Relaxed structures from a DFT study of the fcc Cu(111) / 2 atomic planes of bcc Ta(110) / fcc Cu(111) junction

They can include metastable forms and reference structures, such as a clean host or a free molecule. Learned potentials proposed many of the starting structures, and made any amorphous part.

The stack (Cu140Ta20), relaxed in r2SCAN under constraints:
160
Lattice="8.7011 0 0 2.3078 8.8977 0 0 0 37" pbc="T T F"
Cu 2.976 0.09 6.5
Cu 7.327 0.09 6.5
Cu 0.82 1.361 6.5
Cu 5.17 1.361 6.5
Cu 3.014 2.632 6.5
Cu 7.365 2.632 6.5
Cu 5.208 3.903 6.5
Cu 9.559 3.903 6.5
Cu 3.052 5.174 6.5
Cu 7.402 5.174 6.5
Cu 5.246 6.445 6.5
Cu 9.597 6.445 6.5
Cu 3.09 7.716 6.5
Cu 7.44 7.716 6.5
Cu 1.511 0.072 8.565
Cu 5.861 0.072 8.565
Cu 3.705 1.343 8.565
Cu 8.056 1.343 8.565
Cu 1.549 2.614 8.565
Cu 5.899 2.614 8.565
Cu 3.743 3.885 8.565
Cu 8.093 3.885 8.565
Cu 1.587 5.156 8.565
Cu 5.937 5.156 8.565
Cu 3.781 6.427 8.565
Cu 8.131 6.427 8.565
Cu 5.975 7.699 8.565
Cu 10.326 7.699 8.565
Cu 2.236 1.311 10.649
Cu 6.586 1.297 10.631
Cu 4.444 2.584 10.633
Cu 8.788 2.563 10.598
Cu 2.299 3.856 10.588
Cu 6.646 3.864 10.605
Cu 4.495 5.149 10.595
Cu 8.843 5.15 10.593
Cu 2.328 6.424 10.615
Cu 6.675 6.43 10.616
Cu 4.511 7.689 10.641
Cu 0.036 0.044 10.667
Cu 4.394 0.048 10.653
Cu 8.858 7.686 10.657
Cu 7.305 2.532 12.634
Cu 9.519 3.81 12.566
Cu 5.175 3.887 12.643
Cu 3.035 5.115 12.605
Cu 7.389 5.175 12.615
Cu 5.125 1.295 12.728
Cu 2.949 2.573 12.692
Cu 5.224 6.404 12.69
Cu 9.595 6.412 12.687
Cu 2.947 0.038 12.755
Cu 7.27 0.006 12.822
Cu 0.746 1.276 12.761
Cu 3.079 7.665 12.751
Cu 7.404 7.66 12.783
Cu 8.044 3.855 14.517
Cu 1.571 4.975 14.572
Cu 5.826 2.701 14.687
Cu 3.682 3.824 14.739
Cu 3.776 6.222 14.746
Cu 3.659 1.405 14.815
Cu 1.354 2.55 14.831
Cu 6.038 5.142 14.753
Cu 5.681 0.006 14.942
Cu 1.564 0.076 14.89
Cu 7.824 1.314 14.931
Cu 8.309 6.377 14.858
Cu 5.892 7.571 14.872
Cu 10.482 7.643 14.924
Ta 8.135 3.703 17.034
Ta 1.633 5.542 17.048
Ta 5.929 1.907 17.118
Ta 2.661 2.82 17.085
Ta 4.849 4.62 17.051
Ta 7.031 6.408 17.114
Ta 3.829 7.316 17.118
Ta 3.713 0.171 17.158
Ta 0.462 1.02 17.164
Ta 9.243 8.159 17.173
Ta 4.268 2.421 19.349
Ta 1.033 3.307 19.304
Ta 6.484 4.157 19.308
Ta 3.26 5.067 19.292
Ta 8.676 5.909 19.346
Ta 2.063 0.622 19.434
Ta 7.536 1.506 19.383
Ta 5.473 6.816 19.35
Ta 2.17 7.682 19.416
Ta 7.655 8.604 19.415
Cu 2.371 3.025 21.538
Cu 4.516 4.332 21.523
Cu 2.022 5.594 21.541
Cu 8.839 1.79 21.638
Cu 8.634 4.261 21.577
Cu 6.613 5.664 21.591
Cu 4.193 6.862 21.604
Cu 6.508 0.515 21.728
Cu 6.538 2.933 21.653
Cu 8.727 7.015 21.716
Cu 6.46 8.095 21.711
Cu 4.367 1.64 21.783
Cu 2.228 8.264 21.89
Cu 2.149 0.489 21.951
Cu 2.926 4.334 23.644
Cu 5.07 3.045 23.739
Cu 9.449 3.063 23.707
Cu 7.248 4.301 23.711
Cu 5.099 5.578 23.681
Cu 9.424 5.573 23.713
Cu 5.019 0.451 23.824
Cu 2.89 1.808 23.835
Cu 7.245 1.766 23.775
Cu 2.907 6.826 23.776
Cu 7.279 6.833 23.774
Cu 0.674 0.528 23.901
Cu 5.113 8.062 23.85
Cu 9.467 8.121 23.859
Cu 5.75 1.755 25.834
Cu 3.609 3.043 25.836
Cu 7.959 3.028 25.817
Cu 1.458 4.295 25.799
Cu 5.801 4.291 25.813
Cu 7.992 5.548 25.825
Cu 3.645 5.551 25.808
Cu 5.828 6.807 25.85
Cu 3.549 0.475 25.861
Cu 7.895 0.483 25.879
Cu 1.407 1.776 25.868
Cu 10.175 6.813 25.851
Cu 3.66 8.087 25.873
Cu 8.008 8.088 25.871
Cu 2.102 0.454 27.901
Cu 6.453 0.454 27.901
Cu 4.296 1.725 27.901
Cu 8.647 1.725 27.901
Cu 2.14 2.996 27.901
Cu 6.491 2.996 27.901
Cu 4.334 4.267 27.901
Cu 8.685 4.267 27.901
Cu 2.178 5.538 27.901
Cu 6.528 5.538 27.901
Cu 4.372 6.809 27.901
Cu 8.723 6.809 27.901
Cu 2.216 8.081 27.901
Cu 6.566 8.081 27.901
Cu 0.637 0.436 29.966
Cu 4.987 0.436 29.966
Cu 2.831 1.707 29.966
Cu 7.182 1.707 29.966
Cu 5.025 2.978 29.966
Cu 9.376 2.978 29.966
Cu 2.869 4.249 29.966
Cu 7.219 4.249 29.966
Cu 5.063 5.52 29.966
Cu 9.414 5.52 29.966
Cu 2.907 6.791 29.966
Cu 7.257 6.791 29.966
Cu 5.101 8.063 29.966
Cu 9.451 8.063 29.966

The stack (Cu140Ta20), relaxed in r2SCAN under constraints:
160
Lattice="8.7011 0 0 2.3078 8.8977 0 0 0 37" pbc="T T F"
Cu 2.976 0.09 6.5
Cu 7.327 0.09 6.5
Cu 0.82 1.361 6.5
Cu 5.17 1.361 6.5
Cu 3.014 2.632 6.5
Cu 7.365 2.632 6.5
Cu 5.208 3.903 6.5
Cu 9.559 3.903 6.5
Cu 3.052 5.174 6.5
Cu 7.402 5.174 6.5
Cu 5.246 6.445 6.5
Cu 9.597 6.445 6.5
Cu 3.09 7.716 6.5
Cu 7.44 7.716 6.5
Cu 1.511 0.072 8.565
Cu 5.861 0.072 8.565
Cu 3.705 1.343 8.565
Cu 8.056 1.343 8.565
Cu 1.549 2.614 8.565
Cu 5.899 2.614 8.565
Cu 3.743 3.885 8.565
Cu 8.093 3.885 8.565
Cu 1.587 5.156 8.565
Cu 5.937 5.156 8.565
Cu 3.781 6.427 8.565
Cu 8.131 6.427 8.565
Cu 5.975 7.699 8.565
Cu 10.326 7.699 8.565
Cu 0.044 0.041 10.647
Cu 4.393 0.024 10.629
Cu 2.252 1.312 10.631
Cu 6.596 1.294 10.601
Cu 4.453 2.592 10.603
Cu 8.807 2.587 10.594
Cu 2.299 3.878 10.599
Cu 6.652 3.876 10.592
Cu 4.481 5.158 10.617
Cu 8.839 5.151 10.613
Cu 2.32 6.417 10.637
Cu 4.51 7.673 10.65
Cu 6.666 6.414 10.656
Cu 8.853 7.672 10.665
Cu 5.107 1.254 12.631
Cu 7.322 2.538 12.581
Cu 2.986 2.617 12.637
Cu 9.539 3.848 12.623
Cu 5.205 3.899 12.611
Cu 2.93 0.017 12.723
Cu 0.762 1.305 12.69
Cu 3.03 5.137 12.697
Cu 7.41 5.136 12.679
Cu 9.592 6.392 12.738
Cu 3.065 7.661 12.746
Cu 7.259 0.008 12.758
Cu 5.212 6.39 12.785
Cu 7.388 7.633 12.818
Cu 5.817 2.555 14.532
Cu 8.056 3.697 14.603
Cu 3.606 1.41 14.683
Cu 1.5 2.573 14.729
Cu 3.856 3.884 14.724
Cu 1.452 0.122 14.807
Cu 7.883 1.285 14.831
Cu 1.583 4.963 14.774
Cu 6.122 5.11 14.821
Cu 5.656 0.044 14.927
Cu 3.712 6.31 14.895
Cu 8.294 6.362 14.889
Cu 10.377 7.686 14.862
Cu 5.816 7.643 14.952
Ta 6.096 2.489 17.042
Ta 2.758 3.393 17.037
Ta 3.867 0.689 17.122
Ta 0.573 1.584 17.067
Ta 8.294 4.322 17.068
Ta 4.946 5.184 17.104
Ta 1.768 6.09 17.147
Ta 9.378 8.695 17.132
Ta 7.155 6.942 17.151
Ta 3.96 7.835 17.174
Ta 2.137 1.155 19.32
Ta 7.712 2.09 19.311
Ta 4.375 2.909 19.284
Ta 1.247 3.837 19.306
Ta 6.574 4.672 19.329
Ta 5.517 0.31 19.384
Ta 3.469 5.597 19.38
Ta 8.73 6.463 19.397
Ta 5.658 7.401 19.432
Ta 2.207 8.288 19.393
Cu 0.603 1.899 21.512
Cu 2.747 3.176 21.497
Cu 7.142 0.612 21.605
Cu 7.038 3.188 21.648
Cu 4.895 4.475 21.558
Cu 2.872 0.55 21.707
Cu 4.968 1.852 21.66
Cu 9.141 4.498 21.663
Cu 7.105 5.792 21.672
Cu 7.224 8.177 21.735
Cu 2.633 5.7 21.774
Cu 4.896 6.895 21.822
Cu 9.43 7.09 21.786
Cu 2.988 8.285 21.805
Cu 8.547 0.669 23.747
Cu 2.031 1.908 23.678
Cu 6.387 1.916 23.744
Cu 4.207 3.179 23.687
Cu 8.557 3.17 23.71
Cu 2.025 4.408 23.749
Cu 6.398 4.467 23.73
Cu 4.218 0.646 23.796
Cu 4.22 5.68 23.811
Cu 8.607 5.752 23.777
Cu 2.128 7.022 23.842
Cu 6.449 6.996 23.816
Cu 8.665 8.302 23.801
Cu 4.341 8.282 23.851
Cu 1.296 0.676 25.833
Cu 5.653 0.673 25.849
Cu 3.48 1.939 25.81
Cu 7.836 1.938 25.823
Cu 1.321 3.191 25.813
Cu 5.673 3.205 25.808
Cu 3.515 4.453 25.832
Cu 7.875 4.468 25.814
Cu 5.723 5.735 25.841
Cu 10.075 5.734 25.838
Cu 7.927 7.019 25.847
Cu 3.577 7.012 25.865
Cu 5.776 8.294 25.867
Cu 10.119 8.302 25.852
Cu 2.751 0.683 27.894
Cu 7.102 0.683 27.894
Cu 0.595 1.954 27.894
Cu 4.946 1.954 27.894
Cu 2.789 3.225 27.894
Cu 7.14 3.225 27.894
Cu 4.984 4.496 27.894
Cu 9.334 4.496 27.894
Cu 2.827 5.767 27.894
Cu 7.178 5.767 27.894
Cu 5.021 7.038 27.894
Cu 9.372 7.038 27.894
Cu 2.865 8.309 27.894
Cu 7.216 8.309 27.894
Cu 4.217 0.701 29.959
Cu 8.567 0.701 29.959
Cu 2.06 1.972 29.959
Cu 6.411 1.972 29.959
Cu 4.255 3.243 29.959
Cu 8.605 3.243 29.959
Cu 2.098 4.514 29.959
Cu 6.449 4.514 29.959
Cu 4.293 5.785 29.959
Cu 8.643 5.785 29.959
Cu 2.136 7.056 29.959
Cu 6.487 7.056 29.959
Cu 4.33 8.327 29.959
Cu 8.681 8.327 29.959

The stack (Cu139Ta20), relaxed in r2SCAN under constraints:
159
Lattice="8.7011 0 0 2.3078 8.8977 0 0 0 37" pbc="T T F"
Cu 2.976 0.09 6.5
Cu 7.327 0.09 6.5
Cu 0.82 1.361 6.5
Cu 5.17 1.361 6.5
Cu 3.014 2.632 6.5
Cu 7.365 2.632 6.5
Cu 5.208 3.903 6.5
Cu 9.559 3.903 6.5
Cu 3.052 5.174 6.5
Cu 7.402 5.174 6.5
Cu 5.246 6.445 6.5
Cu 9.597 6.445 6.5
Cu 3.09 7.716 6.5
Cu 7.44 7.716 6.5
Cu 1.511 0.072 8.565
Cu 5.861 0.072 8.565
Cu 3.705 1.343 8.565
Cu 8.056 1.343 8.565
Cu 1.549 2.614 8.565
Cu 5.899 2.614 8.565
Cu 3.743 3.885 8.565
Cu 8.093 3.885 8.565
Cu 1.587 5.156 8.565
Cu 5.937 5.156 8.565
Cu 3.781 6.427 8.565
Cu 8.131 6.427 8.565
Cu 5.975 7.699 8.565
Cu 10.326 7.699 8.565
Cu 0.054 0.026 10.592
Cu 4.409 0.041 10.627
Cu 2.265 1.319 10.591
Cu 6.609 1.325 10.595
Cu 4.452 2.613 10.598
Cu 8.805 2.609 10.595
Cu 2.288 3.88 10.621
Cu 6.632 3.886 10.627
Cu 4.47 5.144 10.647
Cu 8.854 7.645 10.619
Cu 4.509 7.667 10.647
Cu 8.816 5.138 10.668
Cu 2.304 6.398 10.665
Cu 6.661 6.396 10.652
Cu 0.789 1.275 12.569
Cu 5.145 1.357 12.62
Cu 2.996 2.58 12.629
Cu 7.358 2.628 12.62
Cu 9.572 8.878 12.597
Cu 2.924 0.038 12.688
Cu 5.178 3.865 12.722
Cu 9.561 3.86 12.707
Cu 3.015 7.641 12.739
Cu 7.383 7.631 12.71
Cu 3.029 5.123 12.758
Cu 7.357 5.11 12.813
Cu 5.209 6.39 12.756
Cu 9.531 6.36 12.819
Cu 7.999 1.254 14.498
Cu 5.783 0.127 14.612
Cu 1.537 2.403 14.627
Cu 3.704 1.305 14.725
Cu 1.352 0.006 14.804
Cu 6.033 2.603 14.762
Cu 3.707 3.706 14.791
Cu 5.905 7.762 14.816
Cu 8.279 3.813 14.862
Cu 1.699 5.129 14.935
Cu 5.819 5.053 14.921
Cu 3.791 6.446 14.856
Cu 10.104 7.671 14.92
Cu 7.943 6.369 14.971
Ta 8.171 1.357 17.011
Ta 2.68 0.436 17.057
Ta 4.846 2.262 17.055
Ta 1.655 3.193 17.059
Ta 7.066 4.029 17.127
Ta 3.846 4.939 17.131
Ta 2.799 7.556 17.14
Ta 8.249 8.446 17.076
Ta 9.245 5.83 17.227
Ta 6.086 6.641 17.205
Ta 4.279 0.023 19.284
Ta 1.071 0.938 19.301
Ta 6.504 1.791 19.272
Ta 3.259 2.677 19.321
Ta 8.73 3.553 19.318
Ta 5.467 4.421 19.378
Ta 2.194 5.362 19.406
Ta 4.42 7.142 19.402
Ta 9.872 8.087 19.353
Ta 7.679 6.241 19.636
Cu 3.154 1.021 21.532
Cu 7.773 1.121 21.492
Cu 5.216 2.413 21.497
Cu 7.378 3.665 21.536
Cu 7.925 8.773 21.498
Cu 1.135 2.481 21.56
Cu 9.537 4.952 21.626
Cu 5.825 7.428 21.608
Cu 3.378 8.604 21.624
Cu 3.195 3.829 21.668
Cu 3.289 6.219 21.712
Cu 9.834 7.32 21.744
Cu 5.417 5.078 21.809
Cu 6.093 1.13 23.595
Cu 8.26 2.401 23.618
Cu 1.705 1.114 23.652
Cu 3.876 2.383 23.652
Cu 6.069 3.626 23.694
Cu 1.723 3.673 23.698
Cu 8.232 4.915 23.682
Cu 4.04 7.469 23.727
Cu 8.313 7.453 23.661
Cu 10.537 8.73 23.675
Cu 6.22 8.768 23.658
Cu 3.941 4.929 23.793
Cu 1.786 6.154 23.762
Cu 6.162 6.22 23.791
Cu 4.608 1.104 25.733
Cu 8.945 1.098 25.737
Cu 2.436 2.365 25.747
Cu 6.796 2.351 25.735
Cu 9.059 8.724 25.733
Cu 4.632 3.617 25.776
Cu 8.973 3.63 25.752
Cu 2.468 4.897 25.798
Cu 6.819 4.892 25.776
Cu 4.668 6.185 25.803
Cu 9.003 6.177 25.755
Cu 2.518 7.457 25.763
Cu 6.869 7.473 25.771
Cu 4.718 8.742 25.752
Cu 3.135 1.073 27.818
Cu 7.485 1.073 27.818
Cu 0.978 2.344 27.818
Cu 5.329 2.344 27.818
Cu 3.173 3.615 27.818
Cu 7.523 3.615 27.818
Cu 5.367 4.886 27.818
Cu 9.717 4.886 27.818
Cu 3.211 6.157 27.818
Cu 7.561 6.157 27.818
Cu 5.405 7.428 27.818
Cu 9.755 7.428 27.818
Cu 3.248 8.7 27.818
Cu 7.599 8.7 27.818
Cu 1.669 1.055 29.883
Cu 6.02 1.055 29.883
Cu 3.864 2.326 29.883
Cu 8.214 2.326 29.883
Cu 1.707 3.597 29.883
Cu 6.058 3.597 29.883
Cu 3.902 4.868 29.883
Cu 8.252 4.868 29.883
Cu 1.745 6.139 29.883
Cu 6.096 6.139 29.883
Cu 3.939 7.41 29.883
Cu 8.29 7.41 29.883
Cu 6.134 8.682 29.883
Cu 10.484 8.682 29.883

The stack (Cu138Ta20), relaxed in r2SCAN under constraints:
158
Lattice="8.7011 0 0 2.3078 8.8977 0 0 0 37" pbc="T T F"
Cu 2.976 0.09 6.5
Cu 7.327 0.09 6.5
Cu 0.82 1.361 6.5
Cu 5.17 1.361 6.5
Cu 3.014 2.632 6.5
Cu 7.365 2.632 6.5
Cu 5.208 3.903 6.5
Cu 9.559 3.903 6.5
Cu 3.052 5.174 6.5
Cu 7.402 5.174 6.5
Cu 5.246 6.445 6.5
Cu 9.597 6.445 6.5
Cu 3.09 7.716 6.5
Cu 7.44 7.716 6.5
Cu 1.511 0.072 8.565
Cu 5.861 0.072 8.565
Cu 3.705 1.343 8.565
Cu 8.056 1.343 8.565
Cu 1.549 2.614 8.565
Cu 5.899 2.614 8.565
Cu 3.743 3.885 8.565
Cu 8.093 3.885 8.565
Cu 1.587 5.156 8.565
Cu 5.937 5.156 8.565
Cu 3.781 6.427 8.565
Cu 8.131 6.427 8.565
Cu 5.975 7.699 8.565
Cu 10.326 7.699 8.565
Cu 0.049 0.046 10.573
Cu 4.423 0.058 10.618
Cu 2.26 1.324 10.594
Cu 6.604 1.343 10.596
Cu 4.447 2.609 10.63
Cu 8.798 2.595 10.608
Cu 2.293 3.858 10.631
Cu 6.63 3.871 10.647
Cu 8.812 5.111 10.626
Cu 2.312 6.385 10.618
Cu 4.513 7.67 10.63
Cu 8.857 7.66 10.601
Cu 4.491 5.143 10.652
Cu 6.672 6.414 10.67
Cu 2.994 0.038 12.633
Cu 7.253 0.029 12.581
Cu 0.808 1.261 12.608
Cu 2.982 7.679 12.639
Cu 5.191 1.334 12.68
Cu 2.993 2.52 12.711
Cu 7.38 2.578 12.699
Cu 9.541 3.829 12.697
Cu 3.027 5.1 12.701
Cu 9.487 6.355 12.652
Cu 7.409 7.718 12.75
Cu 5.16 3.822 12.757
Cu 7.313 5.111 12.757
Cu 5.205 6.439 12.775
Cu 8.084 1.042 14.619
Cu 1.425 2.4 14.713
Cu 1.521 5.184 14.73
Cu 3.561 6.532 14.679
Cu 9.871 7.641 14.68
Cu 4.027 8.847 14.661
Cu 3.985 1.036 14.775
Cu 6.063 2.498 14.813
Cu 3.52 3.669 14.836
Cu 8.126 3.905 14.833
Cu 7.644 6.466 14.823
Cu 5.563 5.067 14.851
Ta 5.847 0.171 16.683
Ta 5.793 7.379 16.682
Ta 2.504 1.162 16.936
Ta 2.627 8.219 16.865
Ta 7.96 2.056 16.952
Ta 4.751 2.839 17.039
Ta 1.474 3.765 16.997
Ta 3.694 5.471 16.979
Ta 9.147 6.38 16.957
Ta 6.894 4.703 17.055
Ta 4.227 0.642 19.069
Ta 7.42 6.927 19.087
Ta 4.303 7.794 19.077
Ta 9.656 8.648 19.091
Ta 0.853 1.491 19.2
Ta 6.429 2.413 19.223
Ta 2.083 6.037 19.192
Ta 3.032 3.284 19.285
Ta 8.596 4.239 19.263
Ta 5.226 5.119 19.269
Cu 5.763 7.467 21.303
Cu 7.899 8.77 21.298
Cu 3.183 1.159 21.401
Cu 7.729 1.183 21.41
Cu 3.577 6.207 21.399
Cu 3.402 8.733 21.424
Cu 5.363 2.375 21.537
Cu 1.306 4.928 21.521
Cu 7.884 6.111 21.512
Cu 10.011 7.425 21.465
Cu 1.197 2.542 21.564
Cu 7.649 3.596 21.594
Cu 3.459 3.795 21.733
Cu 5.699 4.929 21.734
Cu 6.394 8.761 23.448
Cu 6.264 1.096 23.518
Cu 4.222 7.489 23.497
Cu 8.549 7.484 23.535
Cu 10.727 8.738 23.543
Cu 1.888 1.109 23.561
Cu 4.064 2.358 23.645
Cu 8.448 2.359 23.612
Cu 8.497 4.901 23.614
Cu 2.022 6.202 23.566
Cu 6.382 6.257 23.62
Cu 6.277 3.6 23.683
Cu 1.944 3.667 23.675
Cu 4.177 4.982 23.702
Cu 4.814 1.082 25.635
Cu 9.234 6.191 25.638
Cu 2.743 7.458 25.626
Cu 7.093 7.476 25.643
Cu 4.939 8.725 25.611
Cu 9.282 8.721 25.632
Cu 0.459 1.084 25.655
Cu 6.997 2.343 25.673
Cu 2.637 2.354 25.68
Cu 4.829 3.632 25.694
Cu 9.177 3.632 25.68
Cu 2.679 4.924 25.684
Cu 7.031 4.918 25.667
Cu 4.895 6.215 25.677
Cu 3.351 1.075 27.715
Cu 7.702 1.075 27.715
Cu 1.195 2.347 27.715
Cu 5.546 2.347 27.715
Cu 3.389 3.618 27.715
Cu 7.74 3.618 27.715
Cu 5.583 4.889 27.715
Cu 9.934 4.889 27.715
Cu 3.427 6.16 27.715
Cu 7.778 6.16 27.715
Cu 5.621 7.431 27.715
Cu 9.972 7.431 27.715
Cu 3.465 8.702 27.715
Cu 7.816 8.702 27.715
Cu 1.886 1.057 29.78
Cu 6.237 1.057 29.78
Cu 4.08 2.329 29.78
Cu 8.431 2.329 29.78
Cu 1.924 3.6 29.78
Cu 6.274 3.6 29.78
Cu 4.118 4.871 29.78
Cu 8.469 4.871 29.78
Cu 1.962 6.142 29.78
Cu 6.312 6.142 29.78
Cu 4.156 7.413 29.78
Cu 8.507 7.413 29.78
Cu 6.35 8.684 29.78
Cu 10.701 8.684 29.78

The stack (Cu137Ta20), relaxed in r2SCAN under constraints:
157
Lattice="8.7011 0 0 2.3078 8.8977 0 0 0 37" pbc="T T F"
Cu 2.976 0.09 6.5
Cu 7.327 0.09 6.5
Cu 0.82 1.361 6.5
Cu 5.17 1.361 6.5
Cu 3.014 2.632 6.5
Cu 7.365 2.632 6.5
Cu 5.208 3.903 6.5
Cu 9.559 3.903 6.5
Cu 3.052 5.174 6.5
Cu 7.402 5.174 6.5
Cu 5.246 6.445 6.5
Cu 9.597 6.445 6.5
Cu 3.09 7.716 6.5
Cu 7.44 7.716 6.5
Cu 1.511 0.072 8.565
Cu 5.861 0.072 8.565
Cu 3.705 1.343 8.565
Cu 8.056 1.343 8.565
Cu 1.549 2.614 8.565
Cu 5.899 2.614 8.565
Cu 3.743 3.885 8.565
Cu 8.093 3.885 8.565
Cu 1.587 5.156 8.565
Cu 5.937 5.156 8.565
Cu 3.781 6.427 8.565
Cu 8.131 6.427 8.565
Cu 5.975 7.699 8.565
Cu 10.326 7.699 8.565
Cu 0.052 0.048 10.648
Cu 2.247 1.318 10.65
Cu 6.588 1.301 10.63
Cu 4.439 2.566 10.608
Cu 8.789 2.585 10.62
Cu 2.307 3.865 10.624
Cu 6.643 3.859 10.58
Cu 8.843 5.148 10.583
Cu 4.49 5.153 10.602
Cu 2.334 6.414 10.633
Cu 6.677 6.428 10.605
Cu 4.51 7.695 10.648
Cu 8.87 7.678 10.64
Cu 4.39 0.04 10.653
Cu 5.149 3.82 12.578
Cu 9.531 3.888 12.612
Cu 7.378 5.122 12.585
Cu 7.294 0.034 12.735
Cu 0.775 1.313 12.711
Cu 5.09 1.269 12.73
Cu 3.003 2.585 12.717
Cu 7.269 2.57 12.656
Cu 3.083 5.128 12.694
Cu 5.244 6.423 12.68
Cu 9.585 6.373 12.692
Cu 7.433 7.664 12.744
Cu 2.909 0.019 12.799
Cu 3.048 7.645 12.769
Cu 5.898 4.962 14.542
Cu 1.495 2.736 14.631
Cu 8.031 3.828 14.645
Cu 1.775 5.105 14.743
Cu 8.107 6.232 14.74
Cu 7.961 1.432 14.763
Cu 5.474 2.62 14.764
Cu 3.943 6.375 14.832
Cu 10.172 7.58 14.827
Cu 1.25 0.014 14.907
Cu 5.856 0.137 14.877
Cu 3.396 1.277 14.91
Cu 6.092 7.647 14.897
Ta 3.635 3.801 16.717
Ta 6.894 2.887 16.938
Ta 9.094 4.709 16.944
Ta 1.426 1.961 17.016
Ta 5.849 5.612 16.961
Ta 2.581 6.509 17.033
Ta 7.913 0.222 17.116
Ta 4.737 1.101 17.147
Ta 8.019 7.4 17.107
Ta 4.815 8.244 17.142
Ta 5.276 3.327 19.098
Ta 2.046 4.218 19.142
Ta 8.498 2.535 19.225
Ta 7.433 5.164 19.171
Ta 4.228 5.953 19.212
Ta 3.058 1.641 19.263
Ta 9.688 6.828 19.266
Ta 3.163 8.704 19.358
Ta 6.395 0.64 19.518
Ta 6.331 7.857 19.509
Cu 6.616 2.999 21.343
Cu 4.085 4.116 21.33
Cu 6.086 5.552 21.347
Cu 4.556 1.507 21.412
Cu 8.7 4.401 21.352
Cu 2.111 5.648 21.439
Cu 8.145 6.965 21.372
Cu 2.284 0.446 21.546
Cu 1.968 2.891 21.461
Cu 4.116 7.036 21.51
Cu 10.38 8.118 21.525
Cu 8.631 1.519 21.564
Cu 5.749 4.294 23.431
Cu 7.904 5.59 23.435
Cu 5.799 6.922 23.409
Cu 5.785 1.809 23.495
Cu 3.578 2.992 23.467
Cu 7.964 3.06 23.474
Cu 1.429 4.307 23.489
Cu 3.625 5.572 23.474
Cu 10.091 6.82 23.542
Cu 8.015 8.196 23.452
Cu 3.588 0.512 23.557
Cu 7.853 0.508 23.622
Cu 1.391 1.74 23.575
Cu 3.575 8.155 23.565
Cu 7.225 4.347 25.543
Cu 5.087 5.619 25.533
Cu 7.269 6.891 25.522
Cu 0.647 0.524 25.621
Cu 5.021 0.536 25.571
Cu 2.854 1.8 25.593
Cu 7.198 1.824 25.592
Cu 5.04 3.083 25.556
Cu 9.391 3.072 25.577
Cu 2.888 4.333 25.554
Cu 9.407 5.586 25.567
Cu 2.911 6.856 25.574
Cu 5.112 8.146 25.563
Cu 9.457 8.134 25.593
Cu 2.109 0.548 27.626
Cu 6.46 0.548 27.626
Cu 4.303 1.819 27.626
Cu 8.654 1.819 27.626
Cu 2.147 3.09 27.626
Cu 6.498 3.09 27.626
Cu 4.341 4.361 27.626
Cu 8.692 4.361 27.626
Cu 2.185 5.632 27.626
Cu 6.536 5.632 27.626
Cu 4.379 6.903 27.626
Cu 8.73 6.903 27.626
Cu 2.223 8.174 27.626
Cu 6.573 8.174 27.626
Cu 3.575 0.566 29.691
Cu 7.925 0.566 29.691
Cu 1.418 1.837 29.691
Cu 5.769 1.837 29.691
Cu 3.613 3.108 29.691
Cu 7.963 3.108 29.691
Cu 1.456 4.379 29.691
Cu 5.807 4.379 29.691
Cu 3.65 5.65 29.691
Cu 8.001 5.65 29.691
Cu 5.845 6.921 29.691
Cu 10.195 6.921 29.691
Cu 3.688 8.192 29.691
Cu 8.039 8.192 29.691
